Relaxed structures from a DFT study of the Σ5 (430)/(100)[001] asymmetric tilt grain boundary in rock-salt MgO

They can include metastable forms and reference structures, such as a clean host or a free molecule. Learned potentials proposed many of the starting structures, and made any amorphous part.

One form of the boundary (74 Mg and 74 O atoms), relaxed in r2SCAN:
148
Lattice="4.2038 0 0 2.1019 10.5094 0 0 3.2371 33.5285" pbc="T T T"
O 2.102 1.471 0.196
Mg 4.204 1.47 0.196
O 2.102 4.414 0.615
Mg 4.204 4.417 0.619
O 2.102 7.357 1.084
Mg 4.204 7.355 1.087
O 2.102 10.3 1.473
Mg 4.204 10.297 1.474
Mg 2.102 2.729 1.859
O 4.204 2.729 1.86
Mg 2.102 5.678 2.309
O 4.204 5.682 2.318
Mg 2.102 8.623 2.75
O 4.204 8.617 2.755
O 2.102 1.054 3.148
Mg 4.204 1.058 3.149
O 2.102 3.98 3.517
Mg 4.204 3.987 3.528
O 2.102 6.934 4.103
Mg 4.204 6.93 4.123
O 2.102 9.92 4.41
Mg 4.204 9.906 4.414
Mg 2.102 2.313 4.801
O 4.204 2.309 4.799
Mg 2.102 5.177 5.167
O 4.204 5.209 5.2
Mg 2.102 8.317 5.645
O 4.204 8.268 5.667
O 2.102 0.659 6.178
Mg 4.204 0.658 6.189
Mg 4.204 3.639 6.418
O 2.102 3.665 6.449
O 2.102 9.423 7.321
Mg 4.204 9.397 7.31
O 4.204 2.041 7.666
Mg 2.102 2.083 7.659
Mg 2.102 8.759 9.202
O 4.204 8.801 9.224
Mg 4.204 2.821 9.449
Mg 2.102 4.792 9.431
O 4.204 4.8 9.387
O 2.102 6.782 9.381
Mg 4.204 6.791 9.427
O 2.102 2.79 9.468
O 2.102 9.036 11.347
Mg 4.204 9.054 11.336
Mg 2.102 2.594 11.473
O 4.204 2.609 11.484
O 2.102 4.774 11.53
Mg 4.204 4.78 11.527
Mg 2.102 6.885 11.488
O 4.204 6.894 11.494
Mg 2.102 11.063 11.639
O 4.204 11.066 11.588
O 2.102 2.668 13.617
Mg 4.204 2.671 13.624
Mg 2.102 4.769 13.6
O 4.204 4.771 13.602
O 2.102 6.894 13.586
Mg 4.204 6.899 13.585
Mg 2.102 8.967 13.607
O 4.204 8.971 13.597
Mg 4.204 11.06 13.636
O 2.102 11.063 13.651
Mg 2.102 2.672 15.71
O 4.204 2.673 15.712
O 2.102 4.78 15.705
Mg 4.204 4.781 15.707
Mg 2.102 6.875 15.708
O 4.204 6.874 15.706
O 2.102 8.968 15.716
Mg 4.204 8.968 15.713
Mg 2.102 11.07 15.729
O 4.204 11.071 15.726
O 2.102 2.675 17.803
Mg 4.204 2.677 17.8
Mg 2.102 4.778 17.816
O 4.204 4.778 17.812
O 2.102 6.873 17.823
Mg 4.204 6.872 17.821
Mg 2.102 8.965 17.822
O 4.204 8.966 17.824
O 2.102 11.074 17.816
Mg 4.204 11.074 17.818
Mg 2.102 2.686 19.893
O 4.204 2.683 19.877
O 2.102 4.776 19.932
Mg 4.204 4.78 19.922
Mg 2.102 6.848 19.943
O 4.204 6.853 19.942
O 2.102 8.975 19.926
Mg 4.204 8.977 19.929
Mg 2.102 11.075 19.905
O 4.204 11.079 19.912
O 2.102 2.681 21.941
Mg 4.204 2.684 21.89
O 2.102 6.853 22.035
Mg 4.204 6.861 22.041
Mg 2.102 8.967 22.001
O 4.204 8.972 21.998
O 2.102 11.137 22.045
Mg 4.204 11.153 22.055
Mg 2.102 4.693 22.192
O 4.204 4.71 22.181
Mg 2.102 6.956 24.102
O 4.204 6.964 24.148
O 2.102 8.946 24.141
Mg 4.204 8.955 24.098
Mg 2.102 10.926 24.079
O 4.204 10.957 24.06
O 2.102 4.946 24.304
Mg 4.204 4.988 24.327
O 2.102 11.705 25.862
Mg 4.204 11.663 25.87
Mg 2.102 4.35 26.219
O 4.204 4.323 26.207
Mg 2.102 10.107 27.111
O 4.204 10.082 27.08
Mg 2.102 13.088 27.34
O 4.204 13.087 27.351
Mg 4.204 5.429 27.883
O 2.102 5.478 27.861
O 2.102 8.537 28.329
Mg 4.204 8.57 28.362
O 2.102 11.438 28.729
Mg 4.204 11.433 28.728
Mg 2.102 3.84 29.114
O 4.204 3.826 29.119
Mg 2.102 6.817 29.405
O 4.204 6.813 29.425
Mg 2.102 9.76 30
O 4.204 9.767 30.011
Mg 2.102 12.689 30.38
O 4.204 12.692 30.38
O 2.102 5.129 30.774
Mg 4.204 5.123 30.779
O 2.102 8.064 31.211
Mg 4.204 8.069 31.22
O 2.102 11.018 31.668
Mg 4.204 11.017 31.669
Mg 2.102 3.449 32.054
O 4.204 3.447 32.056
Mg 2.102 6.391 32.442
O 4.204 6.39 32.445
Mg 2.102 9.33 32.91
O 4.204 9.333 32.913
Mg 2.102 12.277 33.333
O 4.204 12.276 33.333

One form of the boundary (76 Mg and 76 O atoms), relaxed in r2SCAN:
152
Lattice="4.2038 0 0 2.1019 10.5094 0 0 2.8611 34.1649" pbc="T T T"
O 2.102 1.467 0.202
Mg 4.204 1.467 0.201
O 2.102 4.412 0.616
Mg 4.204 4.414 0.62
O 2.102 7.361 1.076
Mg 4.204 7.359 1.078
O 2.102 10.301 1.479
Mg 4.204 10.298 1.48
Mg 2.102 2.725 1.864
O 4.204 2.724 1.865
Mg 2.102 5.678 2.297
O 4.204 5.682 2.306
Mg 2.102 8.628 2.746
O 4.204 8.622 2.75
O 2.102 1.05 3.17
Mg 4.204 1.055 3.172
O 2.102 3.979 3.512
Mg 4.204 3.984 3.523
O 2.102 6.935 4.074
Mg 4.204 6.93 4.091
O 2.102 9.921 4.434
Mg 4.204 9.904 4.436
Mg 2.102 2.317 4.809
O 4.204 2.311 4.808
Mg 2.102 5.194 5.141
O 4.204 5.224 5.174
O 4.204 8.244 5.642
Mg 2.102 8.294 5.628
O 2.102 0.635 6.276
Mg 4.204 0.639 6.292
O 2.102 3.713 6.437
Mg 4.204 3.676 6.402
Mg 4.204 9.254 7.329
O 2.102 9.273 7.355
Mg 2.102 2.189 7.644
O 4.204 2.161 7.654
Mg 2.102 8.849 9.396
O 4.204 8.831 9.418
Mg 4.204 2.421 9.641
O 2.102 2.435 9.659
Mg 2.102 4.632 9.712
O 4.204 4.607 9.673
O 2.102 6.705 9.656
Mg 4.204 6.683 9.704
O 2.102 10.858 9.875
Mg 4.204 10.855 9.919
Mg 2.102 2.495 11.829
O 4.204 2.492 11.822
O 2.102 4.589 11.792
Mg 4.204 4.58 11.786
Mg 2.102 6.722 11.775
O 4.204 6.711 11.783
O 2.102 8.772 11.84
Mg 4.204 8.77 11.859
Mg 2.102 10.862 11.87
O 4.204 10.867 11.892
O 2.102 2.489 13.925
Mg 4.204 2.489 13.922
Mg 2.102 4.594 13.911
O 4.204 4.593 13.909
O 2.102 6.679 13.916
Mg 4.204 6.68 13.92
Mg 2.102 8.776 13.936
O 4.204 8.777 13.942
O 2.102 10.888 13.951
Mg 4.204 10.888 13.957
Mg 2.102 2.487 16.028
O 4.204 2.486 16.027
O 2.102 4.586 16.024
Mg 4.204 4.587 16.024
Mg 2.102 6.684 16.028
O 4.204 6.683 16.029
O 2.102 8.783 16.037
Mg 4.204 8.781 16.038
Mg 2.102 10.888 16.039
O 4.204 10.888 16.04
O 2.102 2.482 18.125
Mg 4.204 2.483 18.126
Mg 2.102 4.59 18.127
O 4.204 4.588 18.128
O 2.102 6.688 18.136
Mg 4.204 6.687 18.137
Mg 2.102 8.783 18.141
O 4.204 8.784 18.141
O 2.102 10.884 18.138
Mg 4.204 10.883 18.137
Mg 2.102 2.483 20.208
O 4.204 2.482 20.214
O 2.102 4.594 20.223
Mg 4.204 4.595 20.229
Mg 2.102 6.691 20.245
O 4.204 6.691 20.249
Mg 2.102 10.882 20.243
O 4.204 10.881 20.24
O 2.102 8.778 20.256
Mg 4.204 8.776 20.254
O 2.102 2.503 22.273
Mg 4.204 2.509 22.295
Mg 2.102 4.6 22.306
O 4.204 4.599 22.325
O 2.102 10.879 22.343
Mg 4.204 10.876 22.336
Mg 4.204 6.648 22.39
O 2.102 6.66 22.382
Mg 2.102 8.791 22.379
O 4.204 8.781 22.373
Mg 2.102 2.516 24.246
O 4.204 2.512 24.29
Mg 2.102 6.687 24.461
O 4.204 6.666 24.509
Mg 4.204 8.738 24.453
O 2.102 8.764 24.492
Mg 2.102 10.949 24.524
O 4.204 10.935 24.506
O 2.102 4.539 24.747
Mg 4.204 4.522 24.769
O 2.102 11.209 26.511
Mg 4.204 11.181 26.521
Mg 2.102 4.116 26.836
O 4.204 4.097 26.81
O 4.204 9.658 27.728
Mg 2.102 9.694 27.763
Mg 2.102 12.731 27.873
O 4.204 12.735 27.889
O 2.102 5.127 28.523
Mg 4.204 5.077 28.537
O 2.102 8.146 28.991
Mg 4.204 8.177 29.024
O 2.102 11.06 29.357
Mg 4.204 11.054 29.356
O 4.204 3.45 29.731
Mg 2.102 3.466 29.729
Mg 2.102 6.44 30.074
O 4.204 6.435 30.09
Mg 2.102 9.386 30.642
O 4.204 9.392 30.653
Mg 2.102 12.316 30.993
O 4.204 12.32 30.995
O 2.102 4.749 31.415
Mg 4.204 4.742 31.419
O 2.102 7.688 31.859
Mg 4.204 7.692 31.868
O 2.102 10.646 32.3
Mg 4.204 10.645 32.3
Mg 2.102 3.073 32.685
O 4.204 3.069 32.686
Mg 2.102 6.012 33.087
O 4.204 6.01 33.089
Mg 2.102 8.956 33.545
O 4.204 8.959 33.549
Mg 2.102 11.904 33.963
O 4.204 11.904 33.963

One form of the boundary (71 Mg and 71 O atoms), relaxed in r2SCAN:
142
Lattice="4.2038 0 0 2.1019 10.5094 0 0 -2.672 31.6596" pbc="T T T"
O 1.051 5.255 0
Mg 3.153 5.255 0
Mg 3.153 8.196 0.455
O 5.255 8.197 0.456
Mg 1.051 0.63 0.826
O 3.153 0.627 0.825
Mg 1.051 3.578 1.23
O 3.153 3.575 1.229
O 3.153 6.524 1.715
Mg 5.255 6.521 1.718
Mg 5.255 9.447 2.14
O 3.153 9.452 2.137
O 1.051 1.889 2.473
Mg 3.153 1.884 2.47
O 1.051 4.843 2.916
Mg 3.153 4.843 2.908
Mg 3.153 7.786 3.42
O 5.255 7.785 3.427
Mg 1.051 0.219 3.774
O 3.153 0.207 3.773
Mg 1.051 3.148 4.145
O 3.153 3.135 4.131
O 3.153 6.101 4.705
Mg 5.255 6.098 4.726
O 3.153 9.085 5.184
Mg 5.255 9.075 5.198
O 1.051 1.526 5.376
Mg 3.153 1.496 5.366
Mg 3.153 4.34 5.714
O 1.051 4.361 5.746
Mg 3.153 7.392 6.334
O 5.255 7.398 6.344
Mg 1.051 0.043 6.698
O 3.153 -0.015 6.719
Mg 1.051 3.107 7.364
O 3.153 3.088 7.364
Mg 5.255 6.716 8.226
O 3.153 6.76 8.24
O 1.051 1.208 8.314
Mg 3.153 1.186 8.297
Mg 3.153 4.781 8.583
O 5.255 4.758 8.568
Mg 1.051 0.819 10.342
O 3.153 0.81 10.361
O 5.255 7.145 10.362
Mg 3.153 7.168 10.35
O 3.153 9.233 10.527
Mg 5.255 4.843 10.565
O 3.153 4.872 10.581
Mg 5.255 9.223 10.581
O 1.051 2.824 10.754
Mg 3.153 2.828 10.796
O 3.153 7.087 12.592
Mg 5.255 7.08 12.599
Mg 3.153 9.193 12.622
O 5.255 9.188 12.634
O 1.051 0.744 12.704
Mg 3.153 0.747 12.723
Mg 1.051 2.831 12.748
Mg 3.153 5.002 12.669
O 5.255 4.997 12.666
O 3.153 2.839 12.768
Mg 3.153 7.09 14.741
O 5.255 7.087 14.742
Mg 1.051 0.746 14.8
O 3.153 0.748 14.807
O 1.051 2.863 14.812
Mg 3.153 2.859 14.816
O 3.153 4.983 14.762
Mg 5.255 4.984 14.762
O 3.153 9.168 14.767
Mg 5.255 9.168 14.774
Mg 3.153 4.978 16.843
O 5.255 4.974 16.847
Mg 1.051 -1.331 16.886
O 3.153 -1.331 16.893
Mg 3.153 0.747 16.919
O 1.051 0.75 16.918
Mg 1.051 2.853 16.898
O 3.153 2.855 16.897
O 3.153 7.089 16.852
Mg 5.255 7.091 16.86
O 3.153 4.998 18.891
Mg 5.255 5.007 18.912
Mg 3.153 7.091 18.937
O 1.051 -1.35 19.026
Mg 3.153 -1.355 19.038
O 1.051 2.841 18.993
Mg 3.153 2.835 18.991
O 5.255 7.093 18.956
Mg 1.051 0.758 19.061
O 3.153 0.751 19.068
Mg 3.153 5.01 20.864
O 5.255 5.014 20.906
Mg 1.051 -1.386 21.078
O 3.153 -1.396 21.133
Mg 1.051 2.995 21.094
O 3.153 2.966 21.079
O 1.051 0.692 21.297
Mg 3.153 0.669 21.309
O 3.153 7.028 21.298
Mg 5.255 7.018 21.318
O 1.051 3.08 23.092
Mg 3.153 3.057 23.076
O 5.255 6.63 23.345
Mg 1.051 1.122 23.434
O 3.153 1.077 23.419
Mg 3.153 6.651 23.363
O 3.153 4.749 24.296
Mg 5.255 4.73 24.295
O 3.153 7.852 24.941
Mg 5.255 7.794 24.961
O 1.051 0.439 25.315
Mg 3.153 0.445 25.325
Mg 3.153 3.498 25.946
O 5.255 3.476 25.914
Mg 3.153 6.342 26.294
O 5.255 6.311 26.283
Mg 1.051 -1.238 26.462
O 3.153 -1.247 26.476
Mg 1.051 1.739 26.933
O 3.153 1.736 26.954
O 3.153 4.702 27.529
Mg 5.255 4.689 27.515
O 3.153 7.63 27.887
Mg 5.255 7.619 27.886
O 1.051 0.052 28.232
Mg 3.153 0.051 28.239
O 5.255 2.994 28.744
Mg 3.153 2.994 28.751
O 5.255 5.949 29.186
Mg 3.153 5.954 29.189
Mg 1.051 -1.61 29.52
O 3.153 -1.615 29.522
Mg 1.051 1.316 29.941
O 3.153 1.314 29.944
O 3.153 4.263 30.43
Mg 5.255 4.259 30.429
O 3.153 7.211 30.835
Mg 5.255 7.208 30.834
O 1.051 -0.359 31.204
Mg 3.153 -0.358 31.204
